Relaxed structures: P6/mmm La10Si8O3(10-10) on Fm-3m Rh(111)

1 cell of La10Si8O3(10-10) on 8 of Rh(111), with [0001] along [1-21]; the film is strained by −0.3% and −1.9% in the plane and +1.0% along its normal. The learned potential PET-MAD placed the film on the substrate, for up to three pairs of terminations. DFT then relaxed up to 6 Å on each side of the interface, with the rest of the substrate held and the rest of the film rigid, and the same atoms of each slab alone.

The interface (20 La, 6 O, 48 Rh and 16 Si atoms), relaxed in r2SCAN+rVV10:
90
Lattice="0 4.6473 0 -10.7325 0 0 0 0 43.2" pbc="T T F"
Rh -9.389 0.774 6.546
Rh -6.706 0.774 6.546
Rh -4.022 0.774 6.546
Rh -1.339 0.774 6.546
Rh -10.73 3.098 6.546
Rh -8.047 3.098 6.546
Rh -5.364 3.098 6.546
Rh -2.681 3.098 6.546
Rh -8.049 1.547 8.685
Rh -5.365 1.547 8.685
Rh -2.682 1.547 8.685
Rh 0.001 1.547 8.685
Rh -9.39 3.871 8.685
Rh -6.707 3.871 8.685
Rh -4.024 3.871 8.685
Rh -1.341 3.871 8.685
Rh -10.727 0.005 10.848
Rh -8.043 0.005 10.848
Rh -5.36 0.005 10.848
Rh -2.677 0.005 10.848
Rh -9.385 2.328 10.848
Rh -6.702 2.328 10.848
Rh -4.019 2.328 10.848
Rh -1.336 2.328 10.848
Rh -9.392 0.781 13.024
Rh -6.694 0.781 13.024
Rh -4.009 0.778 13.049
Rh -1.345 0.778 13.049
Rh -10.727 3.102 13.04
Rh -8.043 3.103 13.015
Rh -5.359 3.102 13.04
Rh -2.677 3.108 13.054
Rh -8.042 1.517 15.153
Rh -5.341 1.557 15.209
Rh -2.676 1.574 15.25
Rh -0.011 1.557 15.208
Rh -9.374 3.912 15.188
Rh -6.711 3.912 15.188
Rh -4.019 3.875 15.236
Rh -1.333 3.875 15.235
Rh -9.317 2.344 17.251
Rh -6.765 2.344 17.252
Rh -10.627 0.022 17.419
Rh -5.454 0.021 17.419
Rh -2.673 0.096 17.45
Rh -4.029 2.358 17.558
Rh -1.319 2.358 17.558
Rh -8.04 4.586 18.124
Si -4.043 4.106 19.232
Si -1.302 4.104 19.234
La -9.88 1.841 19.689
La -6.192 1.842 19.69
La -2.672 1.766 20.726
Si -8.036 4.21 20.661
La -5.154 4.201 22.216
La -0.177 4.189 22.216
O -10.547 1.875 22.469
O -5.513 1.887 22.458
La -8.031 1.88 23.046
Si -2.665 4.207 23.895
Si -9.209 4.2 24.92
Si -6.85 4.218 24.919
La -4.654 1.903 25.006
La -0.669 1.863 25.006
La -8.026 1.881 27.007
O -2.664 1.884 27.012
Si -10.34 4.181 27.007
Si -5.714 4.225 27.006
La -2.657 4.207 27.004
La -4.651 1.898 29.005
La -0.675 1.864 29.004
Si -9.208 4.194 29.092
Si -6.851 4.217 29.094
Si -2.658 4.204 30.172
La -8.027 1.883 31.032
O -10.718 1.883 31.796
O -5.353 1.883 31.794
La -10.705 4.207 31.793
La -5.34 4.207 31.789
La -2.662 1.884 32.556
Si -8.026 4.205 33.441
Si -3.846 4.204 34.499
Si -1.478 4.203 34.498
La -9.975 1.883 34.626
La -6.079 1.881 34.626
O -8.028 1.88 36.128
La -2.655 1.883 36.47
Si -4.888 4.205 36.578
Si -0.435 4.205 36.579
La -8.024 4.21 36.729

The strained slab of P6/mmm La10Si8O3(10-10) alone (20 La, 6 O and 16 Si atoms), relaxed in r2SCAN+rVV10:
42
Lattice="0 4.6473 0 -10.7325 0 0 0 0 30.24" pbc="T T F"
La -10.034 1.921 6.501
La -5.982 1.926 6.5
Si -3.811 4.249 6.522
Si -1.471 4.245 6.521
Si -8.009 4.247 7.368
La -2.641 1.923 8.275
O -10.427 1.919 8.946
O -5.59 1.928 8.941
La -10.73 4.243 9.191
La -5.285 4.252 9.189
La -8.007 1.924 9.909
Si -2.64 4.246 10.836
Si -9.184 4.239 11.908
Si -6.825 4.258 11.907
La -4.629 1.943 11.994
La -0.644 1.903 11.994
La -8.001 1.921 13.995
O -2.639 1.923 14
Si -10.315 4.221 13.994
La -2.632 4.247 13.992
Si -5.689 4.264 13.993
La -4.625 1.937 15.993
La -0.65 1.904 15.992
Si -9.183 4.234 16.08
Si -6.826 4.256 16.082
Si -2.633 4.244 17.159
La -8.002 1.923 18.02
O -10.693 1.923 18.784
O -5.327 1.922 18.781
La -10.68 4.246 18.78
La -5.315 4.246 18.777
La -2.637 1.923 19.544
Si -8.001 4.244 20.429
Si -3.821 4.244 21.487
Si -1.453 4.242 21.486
La -9.95 1.922 21.614
La -6.054 1.92 21.614
O -8.003 1.92 23.116
La -2.63 1.922 23.458
Si -4.863 4.245 23.566
Si -0.41 4.244 23.566
La -7.999 4.249 23.716

The interface (20 La, 6 O, 48 Rh and 16 Si atoms), relaxed in r2SCAN+rVV10:
90
Lattice="0 4.6473 0 -10.7325 0 0 0 0 43.2" pbc="T T F"
Rh -9.389 0.774 6.563
Rh -6.706 0.774 6.563
Rh -4.022 0.774 6.563
Rh -1.339 0.774 6.563
Rh -10.73 3.098 6.563
Rh -8.047 3.098 6.563
Rh -5.364 3.098 6.563
Rh -2.681 3.098 6.563
Rh -8.049 1.547 8.702
Rh -5.365 1.547 8.702
Rh -2.682 1.547 8.702
Rh 0.001 1.547 8.702
Rh -9.39 3.871 8.702
Rh -6.707 3.871 8.702
Rh -4.024 3.871 8.702
Rh -1.341 3.871 8.702
Rh -10.727 0.005 10.865
Rh -8.043 0.005 10.865
Rh -5.36 0.005 10.865
Rh -2.677 0.005 10.865
Rh -9.385 2.328 10.865
Rh -6.702 2.328 10.865
Rh -4.019 2.328 10.865
Rh -1.336 2.328 10.865
Rh -6.706 0.782 13.042
Rh -4.014 0.782 13.042
Rh -9.39 0.782 13.064
Rh -1.33 0.782 13.064
Rh -10.726 3.095 13.057
Rh -8.048 3.102 13.061
Rh -5.36 3.106 13.05
Rh -2.672 3.102 13.061
Rh -8.045 1.541 15.23
Rh -2.673 1.542 15.231
Rh -5.359 1.58 15.189
Rh -9.371 3.885 15.228
Rh -6.719 3.884 15.217
Rh -3.999 3.884 15.217
Rh -1.348 3.885 15.229
Rh -10.726 1.566 15.267
Rh -5.359 0.033 17.287
Rh -10.725 4.577 17.328
Rh -6.656 2.342 17.423
Rh -4.061 2.341 17.423
Rh -9.305 2.376 17.45
Rh -1.41 2.375 17.453
Rh -8.044 0.015 17.633
Rh -2.672 0.013 17.63
Si -7.699 1.614 19.367
Si -3.003 1.616 19.361
La -10.716 1.509 19.641
La -5.35 3.922 19.738
O -10.714 3.84 20.519
Si -6.544 1.594 21.636
Si -4.149 1.594 21.633
La -8.77 3.895 21.64
La -1.926 3.895 21.638
Si -10.712 1.573 22.992
La -5.342 3.905 23.635
La -8.025 1.578 24.421
La -2.66 1.578 24.417
O -8.039 3.902 24.424
O -2.673 3.902 24.422
La -10.716 3.903 25.177
Si -5.346 1.578 26.038
Si -9.537 1.59 27.117
Si -1.163 1.571 27.118
La -7.341 3.922 27.204
La -3.356 3.882 27.204
Si -8.401 1.597 29.204
La -5.344 1.579 29.202
Si -2.295 1.553 29.205
La -10.713 3.9 29.206
O -5.351 3.903 29.21
La -7.338 3.916 31.203
La -3.362 3.883 31.202
Si -9.538 1.588 31.292
Si -1.162 1.566 31.291
Si -5.357 1.572 32.364
La -10.719 3.903 33.283
La -7.98 1.582 33.966
La -2.734 1.576 33.959
O -8.248 3.905 34.269
O -2.466 3.899 34.258
La -5.357 3.901 34.95
Si -10.724 1.57 35.75
La -8.699 3.904 36.629
La -2.007 3.898 36.624
Si -6.532 1.576 36.673
Si -4.178 1.571 36.674

The strained slab of P6/mmm La10Si8O3(10-10) alone (20 La, 6 O and 16 Si atoms), relaxed in r2SCAN+rVV10:
42
Lattice="0 4.6473 0 -10.7325 0 0 0 0 30.24" pbc="T T F"
La -10.698 1.574 6.463
Si -7.601 1.572 6.689
Si -3.064 1.571 6.686
La -5.333 3.895 6.719
O -10.698 3.895 7.128
La -8.755 3.896 8.605
La -1.911 3.896 8.6
Si -6.51 1.572 8.757
Si -4.154 1.572 8.755
Si -10.699 1.572 9.845
La -5.329 3.896 10.693
La -8.011 1.572 11.466
La -2.647 1.572 11.462
O -8.025 3.896 11.469
O -2.659 3.896 11.467
La -10.702 3.897 12.222
Si -5.332 1.572 13.082
Si -9.523 1.584 14.162
Si -1.149 1.565 14.163
La -7.327 3.916 14.249
La -3.342 3.876 14.249
Si -2.281 1.547 16.25
Si -8.387 1.591 16.249
La -5.33 1.573 16.247
La -10.699 3.894 16.25
O -5.337 3.897 16.255
La -7.324 3.91 18.248
La -3.348 3.877 18.247
Si -9.524 1.582 18.337
Si -1.148 1.56 18.335
Si -5.343 1.566 19.408
La -10.705 3.897 20.328
La -7.966 1.576 21.011
La -2.72 1.57 21.004
O -8.234 3.899 21.314
O -2.451 3.893 21.302
La -5.343 3.895 21.994
Si -10.71 1.564 22.795
Si -6.518 1.57 23.718
Si -4.164 1.565 23.719
La -8.685 3.898 23.674
La -1.993 3.892 23.669

The interface (20 La, 6 O, 48 Rh and 16 Si atoms), relaxed in r2SCAN+rVV10:
90
Lattice="0 4.6473 0 -10.7325 0 0 0 0 44.8" pbc="T T F"
Rh -9.389 0.774 6.571
Rh -6.706 0.774 6.571
Rh -4.022 0.774 6.571
Rh -1.339 0.774 6.571
Rh -10.73 3.098 6.571
Rh -8.047 3.098 6.571
Rh -5.364 3.098 6.571
Rh -2.681 3.098 6.571
Rh -8.049 1.547 8.71
Rh -5.365 1.547 8.71
Rh -2.682 1.547 8.71
Rh 0.001 1.547 8.71
Rh -9.39 3.871 8.71
Rh -6.707 3.871 8.71
Rh -4.024 3.871 8.71
Rh -1.341 3.871 8.71
Rh -10.727 0.005 10.873
Rh -8.043 0.005 10.873
Rh -5.36 0.005 10.873
Rh -2.677 0.005 10.873
Rh -9.385 2.328 10.873
Rh -6.702 2.328 10.873
Rh -4.019 2.328 10.873
Rh -1.336 2.328 10.873
Rh -6.702 0.784 13.037
Rh -9.398 0.775 13.061
Rh -3.993 0.776 13.06
Rh -1.336 0.777 13.082
Rh -10.73 3.099 13.08
Rh -8.044 3.098 13.061
Rh -5.354 3.102 13.052
Rh -2.674 3.104 13.082
Rh -5.295 1.531 15.17
Rh -8.065 1.553 15.207
Rh -9.373 3.884 15.243
Rh -6.684 3.927 15.174
Rh -2.677 1.577 15.314
Rh -0.017 1.557 15.26
Rh -4.017 3.842 15.261
Rh -1.352 3.853 15.258
Rh -6.561 2.339 17.191
Rh -8.009 0.009 17.379
Rh -5.304 0.02 17.407
Rh -2.704 0.006 17.429
Rh -0.009 0.018 17.421
Rh -9.415 2.341 17.48
Rh -1.345 2.344 17.556
Rh -4.014 2.339 18.239
La -7.118 2.311 19.551
La -9.939 4.62 19.994
O -7.633 4.633 20.02
La -2.622 4.639 20.125
Si -4.425 2.32 20.675
Si -0.688 2.306 21.878
Si -9.036 2.304 22.057
La -6.742 4.639 22.153
La -4.552 2.314 23.683
La -10.199 4.63 23.923
Si -7.761 2.317 24.024
Si -1.631 2.303 24.055
O -4.867 4.638 24.346
La -6.679 0.005 26.003
La -2.704 4.619 26.002
Si -8.88 2.324 26.092
Si -0.504 2.301 26.09
Si -4.687 2.311 27.169
La -10.056 4.638 28.03
La -7.369 2.314 28.787
La -2.001 2.314 28.79
O -7.381 4.637 28.791
O -2.015 4.638 28.794
La -4.691 4.639 29.546
Si -10.054 2.314 30.407
Si -5.871 2.307 31.487
Si -3.513 2.325 31.487
La -1.317 0.011 31.574
La -8.064 4.618 31.573
La -10.024 2.317 33.462
Si -2.358 2.317 33.544
O -9.992 4.64 33.487
Si -6.954 2.308 33.633
La -4.687 4.636 33.583
La -1.26 4.64 35.472
La -8.124 4.639 35.599
Si -3.475 2.314 35.675
Si -5.86 2.312 35.787
Si -10.056 2.314 36.491
La -4.459 4.638 37.429
O -2.23 4.635 38.073
La -1.627 2.317 38.232

The strained slab of P6/mmm La10Si8O3(10-10) alone (20 La, 6 O and 16 Si atoms), relaxed in r2SCAN+rVV10:
42
Lattice="0 4.6473 0 -10.7325 0 0 0 0 32" pbc="T T F"
La -6.901 2.315 6.482
O -7.447 4.637 6.813
La -9.73 4.636 7.368
Si -4.623 2.312 8.251
Si -0.388 2.311 9.041
Si -8.736 2.313 9.114
La -2.602 4.634 9.227
La -6.53 4.637 9.276
Si -7.623 2.316 11.245
La -4.569 2.311 11.244
Si -1.501 2.309 11.169
La -9.937 4.636 11.202
O -4.504 4.635 11.385
La -6.563 0.004 13.216
La -2.588 4.619 13.216
Si -8.763 2.324 13.305
Si -0.388 2.301 13.304
Si -4.571 2.311 14.383
La -9.94 4.638 15.244
La -7.252 2.313 16
La -1.884 2.314 16.004
O -7.265 4.637 16.005
O -1.898 4.637 16.007
La -4.575 4.639 16.76
Si -9.937 2.313 17.62
Si -5.754 2.307 18.701
Si -3.396 2.325 18.7
La -1.2 0.01 18.788
La -7.947 4.618 18.787
La -9.907 2.317 20.676
O -9.876 4.64 20.701
Si -6.837 2.308 20.847
Si -2.241 2.317 20.757
La -4.57 4.636 20.796
La -1.144 4.64 22.686
La -8.007 4.639 22.812
Si -3.359 2.313 22.889
Si -5.744 2.312 23
Si -9.94 2.314 23.705
La -4.342 4.638 24.643
O -2.114 4.635 25.287
La -1.51 2.317 25.446
